Relaxed surfaces of HgMgTe2 (I-42d)

Miller indices refer to the conventional cell with roughly a = 6.5 Å, c = 13.0 Å. A slab's termination, or an adsorbate's site, needn't be the most stable one. Unless it was free, the lattice is the bulk crystal's, which may come from another functional.

A (110) slab (6 Hg, 6 Mg and 12 Te atoms), relaxed in r2SCAN:
24
Lattice="7.9995 0 0 -2.717 7.5239 0 0 0 25.8758" pbc="T T F"
Te 2.636 6.591 6.918
Te -0.098 2.818 7.017
Mg 7.696 0.206 7.818
Hg 2.297 3.967 7.805
Hg 1.419 7.458 9.274
Mg -1.279 3.718 9.36
Te -1.283 6.508 9.541
Te 4.085 2.783 9.602
Te 0.079 2.799 11.674
Te 2.668 6.521 11.735
Mg 2.728 3.722 11.874
Hg -2.647 7.463 11.909
Hg -1.289 3.702 13.967
Mg 1.369 7.484 14.002
Te 4.027 2.759 14.14
Te -1.28 6.561 14.202
Te 0.076 2.746 16.335
Te 2.727 6.545 16.274
Mg -2.638 7.48 16.516
Hg 2.778 3.696 16.601
Hg 3.656 0.205 18.071
Mg 6.337 3.968 18.058
Te -1.457 6.58 18.859
Te 3.995 2.829 18.958

A (001) slab (4 Hg, 4 Mg and 8 Te atoms), relaxed in r2SCAN with the first 6 atoms held:
16
Lattice="6.5005 0 0 0 6.5005 0 0 0 27.414" pbc="T T F"
Te 4.875 1.58 12.07
Te 1.625 4.921 12.07
Mg 0 0 13.707
Hg 3.25 3.25 13.707
Te 1.58 1.625 15.344
Te 4.921 4.875 15.344
Hg 0 0 8.567
Te 1.878 1.836 8.725
Te 4.622 4.664 8.725
Mg 3.25 0 10.415
Hg 0 3.25 10.413
Mg 0 3.25 16.969
Hg 3.25 0 17.357
Mg 3.25 3.25 17.372
Te 5.01 1.672 18.668
Te 1.491 4.828 18.668
